Relaxed structures: Li2MgCdAs2

In Li2MgCdAs2, a fraction x of the Mg atoms was replaced by Zn. Every composition used one cell of 12 atoms with 2 of these sites, and the atoms and the lattice relaxed.

Li2MgCdAs2 (P-4m2), relaxed in BEEF-vdW (VASP):
{"group": "P-4m2", "cell": {"a": 4.452, "c": 6.286}, "sites": [["As", "2g", 0, 0.5, 0.7609], ["Cd", "1d", 0, 0, 0.5], ["Li", "1a", 0, 0, 0], ["Li", "1c", 0.5, 0.5, 0.5], ["Mg", "1b", 0.5, 0.5, 0]]}

Li2MgCdAs2 (P-4m2), relaxed in HSEsol (VASP):
{"group": "P-4m2", "cell": {"a": 4.366, "c": 6.161}, "sites": [["As", "2g", 0, 0.5, 0.7571], ["Cd", "1d", 0, 0, 0.5], ["Li", "1a", 0, 0, 0], ["Li", "1c", 0.5, 0.5, 0.5], ["Mg", "1b", 0.5, 0.5, 0]]}

Li4MgZnCd2As4 (I-42m), relaxed in BEEF-vdW (VASP):
{"group": "I-42m", "cell": {"a": 6.25, "c": 12.476}, "sites": [["As", "8i", 0.2458, 0.2458, 0.8824], ["Cd", "4d", 0, 0.5, 0.25], ["Li", "4c", 0, 0.5, 0], ["Li", "4e", 0, 0, 0.2427], ["Mg", "2b", 0, 0, 0.5], ["Zn", "2a", 0, 0, 0]]}

Li4MgZnCd2As4 (I-42m), relaxed in r2SCAN (GPAW):
{"group": "I-42m", "cell": {"a": 6.168, "c": 12.308}, "sites": [["As", "8i", 0.2443, 0.2443, 0.8816], ["Cd", "4d", 0, 0.5, 0.25], ["Li", "4c", 0, 0.5, 0], ["Li", "4e", 0, 0, 0.2448], ["Mg", "2b", 0, 0, 0.5], ["Zn", "2a", 0, 0, 0]]}

Li4MgZnCd2As4 (I-42m), relaxed in HSEsol (VASP):
{"group": "I-42m", "cell": {"a": 6.115, "c": 12.197}, "sites": [["As", "8i", 0.2442, 0.2442, 0.8812], ["Cd", "4d", 0, 0.5, 0.25], ["Li", "4c", 0, 0.5, 0], ["Li", "4e", 0, 0, 0.2456], ["Mg", "2b", 0, 0, 0.5], ["Zn", "2a", 0, 0, 0]]}

Li4MgZnCd2As4 (I-42m), relaxed in HSE06 (VASP):
{"group": "I-42m", "cell": {"a": 6.17, "c": 12.314}, "sites": [["As", "8i", 0.2449, 0.2449, 0.8814], ["Cd", "4d", 0, 0.5, 0.25], ["Li", "4c", 0, 0.5, 0], ["Li", "4e", 0, 0, 0.2451], ["Mg", "2b", 0, 0, 0.5], ["Zn", "2a", 0, 0, 0]]}

Li4MgZnCd2As4 (I-42m), relaxed in LDA (SIESTA):
{"group": "I-42m", "cell": {"a": 6.061, "c": 12.089}, "sites": [["As", "8i", 0.2434, 0.2434, 0.8812], ["Cd", "4d", 0, 0.5, 0.25], ["Li", "4c", 0, 0.5, 0], ["Li", "4e", 0, 0, 0.2451], ["Mg", "2b", 0, 0, 0.5], ["Zn", "2a", 0, 0, 0]]}

Li2ZnCdAs2 (P-4m2), relaxed in PBEsol (VASP):
{"group": "P-4m2", "cell": {"a": 4.285, "c": 6.067}, "sites": [["As", "2g", 0, 0.5, 0.7677], ["Cd", "1d", 0, 0, 0.5], ["Li", "1a", 0, 0, 0], ["Li", "1c", 0.5, 0.5, 0.5], ["Zn", "1b", 0.5, 0.5, 0]]}

Li2ZnCdAs2 (P-4m2), relaxed in r2SCAN (GPAW):
{"group": "P-4m2", "cell": {"a": 4.309, "c": 6.105}, "sites": [["As", "2g", 0, 0.5, 0.7675], ["Cd", "1d", 0, 0, 0.5], ["Li", "1a", 0, 0, 0], ["Li", "1c", 0.5, 0.5, 0.5], ["Zn", "1b", 0.5, 0.5, 0]]}

Li2ZnCdAs2 (P-4m2), relaxed in HSEsol (VASP):
{"group": "P-4m2", "cell": {"a": 4.274, "c": 6.053}, "sites": [["As", "2g", 0, 0.5, 0.7668], ["Cd", "1d", 0, 0, 0.5], ["Li", "1a", 0, 0, 0], ["Li", "1c", 0.5, 0.5, 0.5], ["Zn", "1b", 0.5, 0.5, 0]]}

Li2ZnCdAs2 (P-4m2), relaxed in HSE06 (VASP):
{"group": "P-4m2", "cell": {"a": 4.318, "c": 6.116}, "sites": [["As", "2g", 0, 0.5, 0.7667], ["Cd", "1d", 0, 0, 0.5], ["Li", "1a", 0, 0, 0], ["Li", "1c", 0.5, 0.5, 0.5], ["Zn", "1b", 0.5, 0.5, 0]]}
